Relaxed crystal structures

Hf2Cr2C3 (C2/m), relaxed in PBEsol:
{"group": "C2/m", "cell": {"a": 10.66, "b": 3.076, "c": 5.176, "beta": 110.61}, "sites": [["Hf", "4i", 0.3904, 0, 0.1691], ["Cr", "4i", 0.1556, 0, 0.3344], ["C", "2a", 0, 0, 0], ["C", "4i", 0.245, 0, 0.7365]]}
